Relaxed structures from a DFT study of one added water molecule (whole or as two hydroxyls) in amorphous In-Ga-Zn oxide (In:Ga:Zn = 1:1:4)

They can include metastable forms and reference structures, such as a clean host or a free molecule. Learned potentials proposed many of the starting structures, and made any amorphous part.

A periodic cell (Ga12In12O84Zn48), relaxed in r2SCAN:
156
Lattice="12.4251 0 0 0 12.4251 0 0 0 12.4251" pbc="T T T"
O 7.846 5.867 0.031
O 4.133 0.662 0.089
Zn 4.034 4.566 0.102
Zn 6.029 9.07 0.223
Zn 5.851 1.717 0.355
Ga 1.363 0.111 0.583
Zn 10.814 3.345 0.555
O 2.367 10.891 0.586
O 10.21 10.31 0.805
O 11.921 0.11 0.85
O 1.471 3.614 0.934
O 5.616 3.684 0.86
Zn 7.569 4.096 0.877
Ga 10.723 8.562 0.88
O 11.207 5.192 1.014
O 4.331 8.565 1.022
In 0.908 5.649 1.083
O 3.055 6.021 1.055
O 0.114 8.479 1.156
O 8.92 0.258 1.442
O 7.425 9.032 1.484
Zn 7.793 7.002 1.649
Zn 8.501 10.675 1.567
O 9.72 7.328 1.772
Ga 10.624 0.682 2.135
O 1.873 0.917 2.126
Zn 3.352 10.054 2.144
O 10.636 2.477 2.202
Zn 4.072 0.771 2.324
O 5.95 1.354 2.272
Ga 1.887 2.776 2.468
In 4.132 7.038 2.559
O 8.063 4.548 2.678
Zn 5.455 3.261 2.824
Zn 10.866 6.032 2.767
O 6.255 6.851 2.894
Zn 7.521 0.57 3.017
O 0.446 6.448 3.036
O 3.608 2.6 3.131
O 2.736 8.612 3.224
In 0.612 8.563 3.318
Zn 6.668 8.875 3.261
O 7.712 11.061 3.273
O 3.772 11.558 3.341
Zn 9.274 3.308 3.383
O 0.69 10.694 3.512
O 0.926 3.757 3.63
O 10.653 0.228 3.893
O 10.983 8.938 3.929
Zn 1.84 12.157 3.86
Zn 7.128 5.437 4.108
O 7.971 1.837 4.404
O 9.819 6.165 4.368
O 3.425 6.308 4.382
Zn 1.573 5.407 4.485
O 5.76 4.011 4.58
O 5.317 9.078 4.63
In 11.362 10.878 4.638
Zn 12.344 2.676 4.785
O 10.486 3.265 4.886
Ga 9.806 7.91 4.907
O 8.068 8.707 4.859
Zn 4.829 11.05 4.913
O 1.543 1.236 5.046
Ga 8.082 10.656 4.995
Zn 3.18 2.436 5.08
Zn 9.693 1.408 5.19
In 3.301 8.37 5.298
Zn 6.386 2.301 5.55
Zn 10.792 5.061 5.626
O 6.581 11.542 5.636
O 1.202 8.57 5.689
O 2.743 4.201 5.86
In 4.593 5.217 5.932
O 0.205 5.722 6.029
O 6.916 6.03 6.01
O 9.605 10.762 5.989
O 4.622 1.641 6.126
In 6.435 8.076 6.233
O 3.367 10.419 6.231
O 12.391 11.54 6.373
O 4.508 7.309 6.667
O 10.413 7.88 6.667
Zn 1.399 10.265 6.684
O 0.02 2.84 6.77
Zn 12.423 7.532 6.774
O 10.127 1.167 7.001
In 0.845 0.985 7.071
O 7.208 2.934 7.271
Zn 7.804 4.832 7.26
O 9.718 4.9 7.308
In 1.313 4.475 7.436
Zn 10.745 11.841 7.43
Zn 6.908 11.404 7.453
Zn 10.821 3.252 7.749
Zn 9.219 9.117 7.653
O 7.195 9.394 7.694
Zn 3.719 1.917 7.795
Zn 3.822 11.367 7.841
Zn 8.55 1.759 7.972
O 2.487 0.274 8.142
O 4.819 4.896 8.12
Zn 4.118 6.781 8.528
O 2.322 3.001 8.553
In 10.449 6.373 8.627
O 7.963 0.042 8.723
Zn 5.954 3.429 8.747
O 12.029 4.736 8.749
O 2.328 5.995 8.705
O 1.261 10.206 8.654
O 12.152 7.69 8.814
O 10.298 10.469 8.759
O 5.465 11.424 8.76
O 12.302 0.396 8.963
O 8.898 7.672 9.041
O 9.786 2.554 9.291
O 4.414 8.494 9.291
O 4.955 1.878 9.383
Zn 11.966 9.551 9.382
Zn 3.323 4.427 9.514
O 7.348 4.63 9.512
Zn 2.766 9.362 9.596
In 6.092 9.615 9.7
Ga 1.405 11.985 9.685
Zn 6.224 0.452 9.833
Ga 9.102 11.485 9.774
Zn 1.16 6.905 9.95
Zn 11.223 1.513 10.073
O 3.019 11.21 10.271
Zn 8.866 3.81 10.423
Ga 11.88 4.631 10.564
O 10.163 5.331 10.556
O 8.098 10.21 10.551
Ga 8.704 8.46 10.674
Zn 3.668 1.645 10.836
In 6.56 6.013 10.805
O 10.03 0.08 11.031
O 6.871 8.047 11.025
O 4.544 5.943 11.079
O 2.093 8.255 11.079
O 12.42 10.595 11.076
O 3.184 3.463 11.191
O 1.601 0.834 11.298
O 11.877 2.921 11.3
O 6.963 1.113 11.404
O 0.728 5.649 11.376
Zn 1.389 2.837 11.614
O 10.209 8.025 11.583
O 5.433 10.516 11.573
Ga 3.878 11.361 11.864
Zn 3.555 7.38 11.982
Ga 11.11 11.388 12.074
Zn 8.672 1.191 12.179
O 8.936 3.125 12.258
Zn 9.852 6.136 12.323
Zn 1.124 9.427 12.254

A periodic cell (Ga12H2In12O85Zn48), relaxed in r2SCAN:
159
Lattice="12.4251 0 0 0 12.4251 0 0 0 12.4251" pbc="T T T"
O 7.809 5.876 0.004
Zn 4.061 4.549 0.088
O 4.107 0.601 0.16
Zn 5.996 9.042 0.251
Zn 5.865 1.657 0.396
Ga 1.334 0.073 0.612
Zn 10.813 3.322 0.633
O 2.327 10.855 0.599
Zn 7.508 4.092 0.794
O 10.162 10.278 0.799
O 11.897 0.073 0.884
O 5.565 3.611 0.879
Ga 10.691 8.534 0.931
O 1.373 3.6 1.01
O 11.162 5.198 1.007
O 3.019 5.98 1.027
O 4.277 8.533 1.016
In 0.869 5.655 1.079
O 0.087 8.46 1.179
O 8.937 0.244 1.518
O 7.364 9.041 1.545
Zn 7.738 7.017 1.584
Zn 8.479 10.659 1.621
O 9.663 7.336 1.831
Zn 3.336 10.013 2.15
Ga 10.633 0.673 2.193
O 1.828 0.885 2.153
O 5.928 1.297 2.315
O 10.709 2.466 2.298
Zn 4.052 0.723 2.361
Ga 1.842 2.739 2.516
In 4.072 6.992 2.545
O 8.026 4.466 2.63
Zn 5.414 3.199 2.823
Zn 10.819 6.014 2.766
O 6.186 6.81 2.817
O 0.409 6.425 3.039
Zn 7.509 0.555 3.074
O 3.565 2.547 3.155
O 2.713 8.578 3.24
In 0.588 8.538 3.34
Zn 6.621 8.771 3.321
O 7.739 11.065 3.329
Zn 9.262 3.298 3.399
O 3.737 11.505 3.369
O 0.644 10.661 3.537
O 0.921 3.726 3.704
O 10.945 8.906 3.941
Zn 1.81 12.113 3.864
O 10.668 0.224 3.957
Zn 7.053 5.374 3.994
O 7.952 1.839 4.446
O 9.785 6.129 4.369
O 3.381 6.256 4.378
Zn 1.539 5.401 4.482
O 5.694 3.945 4.563
O 5.296 9.029 4.704
In 11.306 10.835 4.652
Zn 12.298 2.678 4.834
O 10.449 3.257 4.944
Ga 9.75 7.873 4.896
O 8.021 8.666 4.897
Ga 8.012 10.601 5.043
Zn 4.789 11 4.954
O 1.52 1.192 5.054
Zn 3.15 2.415 5.104
Zn 9.662 1.397 5.214
In 3.288 8.326 5.312
Zn 6.387 2.335 5.589
Zn 10.723 5.06 5.661
O 1.18 8.537 5.681
O 6.531 11.523 5.668
O 6.813 6 5.814
O 2.712 4.162 5.926
In 4.574 5.168 5.929
O 0.153 5.722 6.025
O 9.55 10.726 6.036
O 4.622 1.63 6.12
In 6.408 7.983 6.348
O 3.328 10.383 6.282
O 12.322 11.466 6.406
O 4.449 7.236 6.683
O 10.372 7.859 6.658
Zn 1.369 10.217 6.692
O 0.044 2.816 6.836
Zn 12.367 7.541 6.753
In 0.782 0.889 7.019
O 10.092 1.185 7.03
Zn 7.696 4.981 7.242
O 7.183 3.032 7.328
O 9.653 4.912 7.345
In 1.272 4.54 7.426
Zn 10.662 11.851 7.43
Zn 6.859 11.392 7.486
Zn 9.241 9.191 7.62
Zn 10.788 3.247 7.748
O 7.191 9.386 7.719
Zn 3.817 1.751 7.816
Zn 3.756 11.296 7.929
Zn 8.499 1.804 7.994
O 2.45 0.285 8.146
O 4.732 4.759 8.136
Zn 4.164 6.727 8.541
O 2.355 2.995 8.555
O 6.998 6.412 8.553
In 10.449 6.369 8.634
O 7.925 0.065 8.735
O 2.311 5.954 8.727
H 7.764 7.036 8.702
O 1.226 10.199 8.666
Zn 5.931 3.379 8.842
O 12.018 4.71 8.774
O 12.148 7.683 8.802
O 10.286 10.523 8.795
O 5.431 11.379 8.794
O 12.324 0.457 8.991
H 1.769 2.461 9.105
O 9.063 7.837 9.101
O 9.769 2.555 9.304
O 4.37 8.471 9.287
O 4.885 1.773 9.447
Zn 11.923 9.54 9.384
Zn 3.381 4.527 9.644
Zn 2.727 9.328 9.608
In 6.071 9.56 9.719
Ga 1.351 11.949 9.724
Ga 9.055 11.51 9.804
Zn 6.199 0.393 9.902
Zn 1.13 6.879 9.954
Zn 11.171 1.499 10.103
O 6.954 4.003 10.324
O 2.98 11.193 10.276
Zn 8.81 3.704 10.508
O 10.072 5.291 10.53
Ga 11.802 4.611 10.592
O 8.068 10.238 10.598
In 6.546 5.983 10.665
Ga 8.698 8.508 10.766
Zn 3.692 1.627 10.964
O 4.487 5.919 11.029
O 10.016 0.079 11.058
O 6.878 8.04 11.067
O 2.044 8.231 11.086
O 12.401 10.603 11.08
O 3.1 3.433 11.213
O 1.584 0.825 11.335
O 11.845 2.906 11.327
O 0.663 5.634 11.379
O 6.95 0.86 11.531
O 10.199 7.987 11.636
O 5.37 10.452 11.575
Zn 1.33 2.803 11.729
Ga 3.838 11.32 11.88
Zn 3.531 7.356 11.963
Ga 11.078 11.37 12.098
Zn 8.658 1.151 12.248
Zn 9.789 6.103 12.319
Zn 1.082 9.402 12.264
O 8.971 3.053 12.365

A periodic cell (Ga12H2In12O85Zn48), relaxed in HSE06:
159
Lattice="12.4251 0 0 0 12.4251 0 0 0 12.4251" pbc="T T T"
O 7.812 5.881 0.001
O 4.109 0.599 0.147
Zn 4.069 4.542 0.085
Zn 5.981 9.036 0.246
Zn 5.863 1.647 0.398
Ga 1.329 0.065 0.614
Zn 10.799 3.328 0.637
O 2.331 10.858 0.596
Zn 7.512 4.104 0.804
O 10.13 10.285 0.77
O 11.893 0.056 0.89
O 5.571 3.604 0.881
Ga 10.678 8.553 0.917
O 1.388 3.585 1.019
O 11.172 5.199 1.003
O 3.023 5.968 1.043
O 4.271 8.52 1.028
In 0.878 5.616 1.084
O 0.062 8.522 1.194
O 8.935 0.248 1.519
O 7.35 9.043 1.538
Zn 7.738 7.027 1.574
Zn 8.462 10.666 1.617
O 9.666 7.347 1.816
Ga 10.627 0.669 2.19
O 1.821 0.879 2.151
Zn 3.325 10.006 2.154
O 5.931 1.289 2.316
O 10.699 2.457 2.294
Zn 4.059 0.712 2.36
Ga 1.849 2.725 2.522
O 8.015 4.46 2.646
In 4.063 6.993 2.551
Zn 5.413 3.184 2.826
Zn 10.84 6.051 2.753
O 6.174 6.814 2.807
O 0.428 6.44 3.01
Zn 7.512 0.556 3.082
O 3.566 2.526 3.157
O 2.706 8.572 3.247
In 0.588 8.548 3.328
Zn 6.624 8.763 3.317
O 7.729 11.063 3.329
Zn 9.258 3.289 3.405
O 3.74 11.5 3.365
O 0.658 10.657 3.566
O 0.942 3.727 3.702
O 10.661 0.205 3.946
Zn 1.818 12.123 3.866
Zn 7.024 5.384 3.99
O 10.962 8.913 3.952
O 9.814 6.151 4.361
O 3.385 6.263 4.377
O 7.959 1.838 4.454
Zn 1.543 5.407 4.481
O 5.677 3.958 4.566
In 11.317 10.837 4.649
O 5.29 9.016 4.698
Zn 12.319 2.703 4.853
O 10.464 3.263 4.944
Ga 9.759 7.886 4.898
O 8.025 8.665 4.889
Ga 8.013 10.594 5.035
Zn 4.791 10.984 4.951
O 1.52 1.196 5.069
Zn 3.154 2.423 5.109
Zn 9.681 1.402 5.206
In 3.284 8.323 5.311
Zn 6.392 2.361 5.602
Zn 10.717 5.073 5.659
O 1.192 8.53 5.693
O 6.535 11.496 5.676
O 6.813 6.011 5.821
O 2.716 4.175 5.935
In 4.568 5.173 5.934
O 0.163 5.713 6.029
O 9.553 10.717 6.014
O 4.625 1.653 6.131
In 6.398 7.987 6.324
O 3.332 10.376 6.279
O 12.323 11.471 6.403
O 4.45 7.234 6.668
O 10.377 7.863 6.654
Zn 1.372 10.214 6.692
Zn 12.367 7.533 6.751
O 0.056 2.813 6.853
In 0.775 0.885 7.022
O 10.093 1.182 7.026
Zn 7.708 4.993 7.245
O 7.199 3.043 7.336
In 1.276 4.543 7.429
O 9.67 4.93 7.352
Zn 10.64 11.836 7.396
Zn 6.864 11.363 7.494
Zn 9.236 9.174 7.625
O 7.183 9.356 7.71
Zn 3.814 1.764 7.823
Zn 10.8 3.261 7.757
Zn 3.758 11.298 7.922
Zn 8.512 1.801 7.998
O 2.45 0.289 8.134
O 4.728 4.761 8.135
Zn 4.152 6.735 8.526
O 2.352 3.003 8.558
O 7.008 6.389 8.581
In 10.458 6.369 8.65
O 7.927 0.062 8.728
O 2.307 5.953 8.729
H 7.761 7.021 8.713
O 1.228 10.209 8.668
Zn 5.941 3.39 8.844
O 12.032 4.721 8.785
O 12.142 7.683 8.807
O 10.275 10.527 8.785
O 5.433 11.367 8.794
O 12.345 0.476 8.997
H 1.758 2.466 9.087
O 9.066 7.821 9.101
O 9.778 2.563 9.303
O 4.361 8.486 9.257
O 4.892 1.776 9.447
Zn 11.921 9.552 9.377
Zn 3.378 4.531 9.645
Zn 2.72 9.331 9.636
In 6.054 9.55 9.717
Ga 1.359 11.955 9.71
Ga 9.048 11.505 9.8
Zn 6.205 0.395 9.891
Zn 1.121 6.869 9.959
Zn 11.171 1.498 10.107
O 6.961 4.011 10.327
O 2.976 11.203 10.274
Zn 8.818 3.711 10.514
O 10.087 5.293 10.533
Ga 11.809 4.608 10.599
O 8.054 10.226 10.566
In 6.544 5.978 10.674
Ga 8.684 8.503 10.753
O 10.012 0.071 11.049
Zn 3.686 1.633 10.956
O 4.496 5.92 11.039
O 6.869 8.036 11.058
O 2.039 8.223 11.095
O 12.387 10.599 11.082
O 3.097 3.433 11.213
O 1.583 0.819 11.347
O 11.849 2.91 11.33
O 0.663 5.63 11.393
O 6.945 0.843 11.534
O 10.18 7.995 11.632
O 5.345 10.433 11.566
Zn 1.331 2.791 11.737
Ga 3.832 11.325 11.875
Zn 3.516 7.339 11.982
Ga 11.071 11.372 12.095
Zn 8.652 1.146 12.245
Zn 9.796 6.114 12.318
Zn 1.074 9.407 12.259
O 8.965 3.048 12.365

A periodic cell (Ga12In12O84Zn48), relaxed in HSE06:
156
Lattice="12.4251 0 0 0 12.4251 0 0 0 12.4251" pbc="T T T"
O 7.848 5.873 0.031
O 4.133 0.662 0.077
Zn 4.051 4.564 0.104
Zn 6.012 9.064 0.221
Zn 5.853 1.703 0.36
Ga 1.357 0.104 0.581
Zn 10.8 3.355 0.556
O 2.369 10.894 0.58
O 10.186 10.317 0.79
O 11.917 0.097 0.851
O 1.466 3.596 0.945
O 5.626 3.672 0.86
Zn 7.576 4.107 0.885
Ga 10.711 8.579 0.876
O 11.211 5.198 1.008
O 4.325 8.551 1.037
In 0.913 5.614 1.087
O 3.055 6.006 1.072
O 0.092 8.525 1.17
O 8.924 0.265 1.446
O 7.408 9.039 1.481
Zn 7.793 7.019 1.636
Zn 8.487 10.682 1.568
O 9.72 7.343 1.767
Ga 10.624 0.684 2.131
O 1.866 0.911 2.121
Zn 3.341 10.046 2.146
O 10.627 2.474 2.196
Zn 4.078 0.761 2.326
O 5.951 1.344 2.277
Ga 1.891 2.763 2.472
In 4.12 7.035 2.565
O 8.049 4.53 2.694
Zn 5.454 3.245 2.826
Zn 10.883 6.067 2.755
O 6.242 6.853 2.878
Zn 7.527 0.572 3.023
O 0.462 6.457 3.011
O 3.607 2.582 3.13
O 2.731 8.605 3.232
In 0.614 8.567 3.307
Zn 6.669 8.862 3.263
O 7.709 11.062 3.275
O 3.775 11.55 3.337
Zn 9.273 3.299 3.393
O 0.702 10.684 3.532
O 0.947 3.753 3.634
O 10.672 0.225 3.882
O 11.001 8.94 3.94
Zn 1.845 12.161 3.856
Zn 7.094 5.443 4.094
O 7.978 1.833 4.413
O 9.849 6.184 4.363
O 3.427 6.309 4.381
Zn 1.576 5.409 4.489
O 5.739 4.02 4.583
O 5.314 9.062 4.631
In 11.37 10.88 4.625
Zn 12.359 2.695 4.801
O 10.498 3.269 4.892
Ga 9.814 7.92 4.91
O 8.07 8.703 4.857
Zn 4.829 11.029 4.91
Ga 8.077 10.646 4.989
O 1.546 1.233 5.057
Zn 3.181 2.441 5.084
Zn 9.712 1.407 5.181
In 3.299 8.365 5.298
Zn 6.391 2.324 5.563
Zn 10.791 5.073 5.626
O 6.581 11.515 5.644
O 1.218 8.557 5.702
O 2.745 4.207 5.872
In 4.583 5.218 5.935
O 0.216 5.711 6.037
O 6.92 6.042 6.003
O 9.61 10.766 5.953
O 4.625 1.667 6.139
In 6.43 8.072 6.223
O 3.37 10.412 6.231
O 12.388 11.532 6.366
O 4.51 7.302 6.647
O 10.416 7.886 6.665
Zn 1.402 10.256 6.684
O 0.035 2.832 6.787
Zn -0.001 7.522 6.774
O 10.129 1.162 6.995
In 0.83 0.967 7.062
Zn 7.822 4.847 7.245
O 7.23 2.954 7.276
O 9.734 4.919 7.318
In 1.319 4.47 7.443
Zn 10.72 11.822 7.392
Zn 6.911 11.373 7.46
Zn 9.214 9.093 7.667
O 7.191 9.365 7.689
Zn 3.719 1.929 7.808
Zn 10.835 3.266 7.753
Zn 3.82 11.374 7.835
Zn 8.565 1.759 7.97
O 2.484 0.284 8.125
O 4.819 4.906 8.114
Zn 4.102 6.793 8.505
O 2.33 3.019 8.562
In 10.464 6.374 8.644
O 7.964 0.042 8.713
Zn 5.965 3.45 8.738
O 2.324 5.998 8.709
O 1.264 10.218 8.656
O 10.283 10.475 8.748
O 12.042 4.745 8.758
O 12.148 7.694 8.819
O 5.465 11.415 8.758
O 12.317 0.405 8.964
O 8.91 7.657 9.05
O 9.797 2.562 9.286
O 4.406 8.511 9.258
O 4.97 1.893 9.388
Zn 11.964 9.568 9.372
Zn 3.322 4.438 9.519
O 7.342 4.64 9.539
Zn 2.76 9.367 9.623
In 6.074 9.611 9.7
Ga 1.415 11.998 9.666
Zn 6.232 0.459 9.819
Ga 9.092 11.483 9.769
Zn 1.153 6.898 9.955
Zn 11.224 1.51 10.073
O 3.017 11.225 10.263
Zn 8.878 3.82 10.42
O 8.081 10.202 10.52
Ga 11.887 4.628 10.57
O 10.177 5.335 10.558
Ga 8.691 8.46 10.667
Zn 3.676 1.664 10.836
In 6.562 6.016 10.819
O 10.026 0.071 11.021
O 6.864 8.044 11.013
O 4.56 5.948 11.101
O 2.089 8.249 11.088
O 12.399 10.583 11.082
O 3.181 3.471 11.198
O 1.598 0.83 11.304
O 11.878 2.924 11.3
O 6.958 1.059 11.423
O 0.727 5.645 11.388
Zn 1.39 2.826 11.622
O 10.186 8.035 11.588
O 5.401 10.493 11.564
Ga 3.868 11.37 11.857
Zn 3.539 7.365 12.003
Ga 11.1 11.389 12.073
Zn 8.67 1.188 12.176
Zn 1.112 9.43 12.249
O 8.927 3.122 12.252
Zn 9.858 6.149 12.321

A periodic cell (Ga12H2In12O85Zn48), relaxed in r2SCAN:
159
Lattice="12.4251 0 0 0 12.4251 0 0 0 12.4251" pbc="T T T"
O 7.895 5.86 0.011
O 4.125 0.617 0.097
Zn 4.135 4.537 0.06
Zn 6.049 9.094 0.203
Zn 5.807 1.66 0.42
Zn 10.861 3.353 0.541
Ga 1.377 0.093 0.581
O 2.372 10.866 0.577
O 11.933 0.12 0.834
Zn 7.587 4.092 0.848
O 1.466 3.57 0.937
O 5.648 3.639 0.917
Ga 10.743 8.594 0.941
O 10.248 10.349 0.857
O 11.273 5.193 1.007
O 3.122 5.981 1.044
O 4.358 8.566 1.004
In 0.977 5.619 1.085
O 0.136 8.492 1.177
O 8.9 0.272 1.413
O 7.445 9.028 1.467
Zn 8.498 10.683 1.543
Zn 7.814 6.986 1.632
O 9.745 7.314 1.774
Ga 10.617 0.67 2.111
O 1.888 0.886 2.131
Zn 3.368 10.031 2.135
O 10.638 2.465 2.171
O 5.941 1.296 2.316
Zn 4.066 0.73 2.36
Ga 1.906 2.747 2.467
In 4.167 7.021 2.548
O 8.084 4.536 2.656
Zn 5.465 3.234 2.846
Zn 10.922 6.018 2.757
O 6.285 6.836 2.882
Zn 7.539 0.554 3.037
O 0.499 6.433 3.028
O 3.618 2.569 3.144
O 2.772 8.586 3.221
Zn 6.689 8.853 3.244
In 0.65 8.545 3.328
O 7.735 11.049 3.265
Zn 9.299 3.309 3.364
O 3.772 11.516 3.362
O 0.701 10.674 3.509
O 0.961 3.746 3.628
O 10.636 0.204 3.869
O 10.995 8.915 3.889
Zn 1.848 12.13 3.869
Zn 7.164 5.413 4.102
O 9.856 6.14 4.341
O 7.985 1.833 4.409
O 3.468 6.288 4.378
Zn 1.611 5.394 4.484
O 5.789 3.99 4.584
O 5.343 9.048 4.626
In 11.355 10.852 4.603
Zn 12.368 2.669 4.77
O 8.091 8.682 4.832
O 10.514 3.243 4.859
Ga 9.828 7.884 4.88
Zn 4.836 11.01 4.93
O 1.546 1.213 5.044
Ga 8.085 10.627 4.984
Zn 3.184 2.426 5.082
Zn 9.711 1.405 5.18
In 3.328 8.337 5.302
Zn 6.416 2.298 5.553
Zn 10.822 5.044 5.608
O 6.592 11.522 5.631
O 1.223 8.54 5.673
O 2.77 4.188 5.864
In 4.628 5.196 5.93
O 0.241 5.695 6.014
O 6.948 6.004 5.995
O 9.606 10.735 5.98
O 4.635 1.661 6.143
In 6.466 8.04 6.213
O 3.381 10.372 6.246
O 12.367 11.484 6.355
O 10.443 7.867 6.634
O 4.538 7.279 6.681
Zn 1.407 10.236 6.68
O 0.031 2.817 6.756
Zn 0.017 7.5 6.763
In 0.768 0.928 7.038
O 10.113 1.156 7
O 7.191 2.926 7.318
O 9.757 4.887 7.266
In 1.336 4.444 7.43
Zn 7.798 4.866 7.355
Zn 6.93 11.374 7.446
Zn 10.717 11.821 7.404
Zn 9.263 9.123 7.615
Zn 3.572 1.777 7.742
Zn 10.833 3.248 7.729
O 7.23 9.354 7.67
Zn 3.811 11.311 7.886
Zn 8.546 1.752 7.998
O 2.403 0.166 8.073
O 4.875 4.836 8.113
Zn 5.664 3.115 8.521
Zn 4.152 6.729 8.535
O 2.326 2.973 8.572
In 10.446 6.352 8.616
O 7.943 0.033 8.744
O 12.061 4.703 8.733
O 2.366 5.952 8.706
O 1.251 10.144 8.653
O 5.484 11.294 8.731
O 12.18 7.647 8.801
O 10.315 10.476 8.756
O 12.279 0.37 8.96
O 9.026 7.772 9.057
O 4.798 1.525 9.293
O 9.801 2.564 9.286
O 4.425 8.431 9.331
O 7.787 5.057 9.367
Zn 11.948 9.499 9.375
Zn 3.343 4.393 9.535
Zn 2.78 9.325 9.586
In 6.134 9.53 9.671
Ga 1.36 11.917 9.678
Ga 9.119 11.486 9.768
Zn 6.176 0.273 9.899
H 7.062 3.997 9.905
Zn 1.205 6.905 9.93
Zn 11.242 1.52 10.069
O 3.015 11.188 10.244
Zn 9.1 3.944 10.415
O 6.325 3.483 10.455
Ga 12.017 4.641 10.551
O 10.349 5.428 10.605
O 8.116 10.234 10.579
Ga 8.759 8.496 10.698
Zn 3.615 1.561 10.805
H 6.664 2.594 10.82
In 6.607 6.02 10.779
O 10.033 0.091 11.031
O 6.926 8.055 11.035
O 4.593 5.946 11.069
O 2.108 8.245 11.086
O 0.004 10.596 11.056
O 3.236 3.407 11.198
O 1.603 0.802 11.286
O 11.916 2.927 11.282
O 6.929 1.177 11.384
O 0.883 5.615 11.37
O 5.461 10.539 11.53
Zn 1.428 2.812 11.615
O 10.256 8.089 11.627
Ga 3.872 11.323 11.849
Zn 3.583 7.362 11.97
Ga 11.121 11.391 12.066
Zn 8.68 1.222 12.155
O 8.975 3.148 12.205
Zn 1.121 9.411 12.246
Zn 9.911 6.183 12.351

A periodic cell (Ga12H2In12O85Zn48), relaxed in HSE06:
159
Lattice="12.4251 0 0 0 12.4251 0 0 0 12.4251" pbc="T T T"
O 7.897 5.868 0.011
O 4.131 0.616 0.084
Zn 4.151 4.538 0.05
Zn 6.037 9.088 0.207
Zn 5.808 1.659 0.417
Zn 10.848 3.363 0.545
Ga 1.373 0.086 0.58
O 2.377 10.869 0.573
O 11.93 0.105 0.838
O 10.221 10.351 0.831
O 1.471 3.558 0.948
O 5.654 3.636 0.919
Zn 7.591 4.106 0.858
Ga 10.735 8.608 0.928
O 11.279 5.2 1.003
O 4.353 8.553 1.021
In 0.983 5.589 1.089
O 3.121 5.971 1.056
O 0.118 8.54 1.189
O 8.902 0.278 1.411
O 7.43 9.032 1.471
Zn 8.488 10.687 1.548
Zn 7.817 6.997 1.625
O 9.748 7.331 1.767
Ga 10.614 0.671 2.107
O 1.883 0.88 2.125
Zn 3.359 10.024 2.139
O 10.633 2.46 2.169
O 5.943 1.291 2.311
Zn 4.073 0.72 2.359
Ga 1.909 2.733 2.472
In 4.155 7.018 2.552
O 8.082 4.535 2.669
Zn 10.941 6.056 2.746
Zn 5.457 3.221 2.844
O 6.271 6.836 2.868
Zn 7.541 0.558 3.039
O 0.516 6.446 3.003
O 3.616 2.549 3.144
O 2.768 8.581 3.229
In 0.651 8.553 3.321
Zn 6.689 8.833 3.25
O 7.736 11.054 3.269
Zn 9.299 3.303 3.371
O 3.776 11.511 3.36
O 0.713 10.669 3.533
O 0.979 3.742 3.628
O 10.643 0.196 3.858
O 11.013 8.922 3.902
Zn 1.853 12.137 3.869
Zn 7.136 5.42 4.094
O 9.885 6.163 4.336
O 7.991 1.835 4.41
O 3.469 6.29 4.375
Zn 1.61 5.398 4.487
O 5.77 4.003 4.581
O 5.341 9.03 4.631
In 11.363 10.857 4.596
Zn 12.381 2.694 4.788
O 8.092 8.678 4.833
O 10.521 3.25 4.866
Ga 9.837 7.898 4.883
Zn 4.838 10.986 4.927
Ga 8.081 10.617 4.979
O 1.549 1.215 5.058
Zn 3.184 2.437 5.086
Zn 9.725 1.407 5.171
In 3.327 8.33 5.301
Zn 6.426 2.328 5.56
Zn 10.809 5.059 5.613
O 6.593 11.495 5.639
O 1.237 8.53 5.682
O 2.765 4.2 5.872
In 4.616 5.194 5.931
O 0.244 5.685 6.021
O 6.95 6.012 5.998
O 9.609 10.727 5.954
O 4.641 1.709 6.16
In 6.46 8.032 6.21
O 3.387 10.361 6.245
O 12.368 11.481 6.349
O 10.449 7.873 6.632
O 4.537 7.268 6.663
Zn 1.412 10.23 6.679
O 0.037 2.81 6.773
Zn 0.019 7.492 6.76
In 0.754 0.919 7.036
O 10.116 1.143 6.991
O 7.217 2.936 7.32
O 9.768 4.91 7.286
In 1.336 4.443 7.434
Zn 7.806 4.883 7.369
Zn 10.7 11.799 7.372
Zn 6.935 11.34 7.453
Zn 9.258 9.103 7.623
Zn 10.846 3.271 7.739
O 7.223 9.324 7.671
Zn 3.562 1.778 7.751
Zn 3.813 11.312 7.879
Zn 8.565 1.746 7.996
O 2.399 0.165 8.055
O 4.867 4.83 8.103
Zn 5.683 3.118 8.507
Zn 4.138 6.734 8.515
O 2.318 2.981 8.57
In 10.465 6.358 8.634
O 7.948 0.028 8.734
O 12.074 4.715 8.745
O 2.363 5.95 8.71
O 1.258 10.151 8.654
O 10.304 10.479 8.749
O 5.486 11.285 8.732
O 12.181 7.651 8.805
O 12.294 0.376 8.962
O 9.036 7.759 9.064
O 4.799 1.531 9.287
O 9.815 2.57 9.28
O 4.421 8.442 9.298
O 7.765 5.057 9.387
Zn 11.951 9.513 9.367
Zn 3.342 4.387 9.524
Zn 2.778 9.326 9.614
In 6.116 9.528 9.675
Ga 1.369 11.921 9.66
Ga 9.114 11.484 9.763
Zn 6.183 0.287 9.876
H 7.042 3.994 9.928
Zn 1.2 6.892 9.938
Zn 11.246 1.518 10.071
O 3.013 11.197 10.239
Zn 9.097 3.943 10.411
O 6.32 3.463 10.453
Ga 12.014 4.637 10.559
O 10.351 5.423 10.602
O 8.105 10.23 10.554
Ga 8.752 8.501 10.689
Zn 3.618 1.575 10.802
H 6.662 2.582 10.815
In 6.617 6.034 10.79
O 10.031 0.083 11.023
O 6.924 8.06 11.025
O 4.619 5.958 11.087
O 2.107 8.236 11.095
O 12.415 10.59 11.061
O 3.23 3.415 11.197
O 1.604 0.799 11.295
O 11.918 2.929 11.285
O 6.929 1.17 11.381
O 0.87 5.612 11.384
O 5.435 10.518 11.528
Zn 1.428 2.804 11.626
O 10.237 8.09 11.626
Ga 3.865 11.331 11.842
Zn 3.575 7.348 11.99
Ga 11.114 11.392 12.063
Zn 8.677 1.221 12.15
O 8.97 3.149 12.204
Zn 1.117 9.414 12.242
Zn 9.917 6.19 12.348
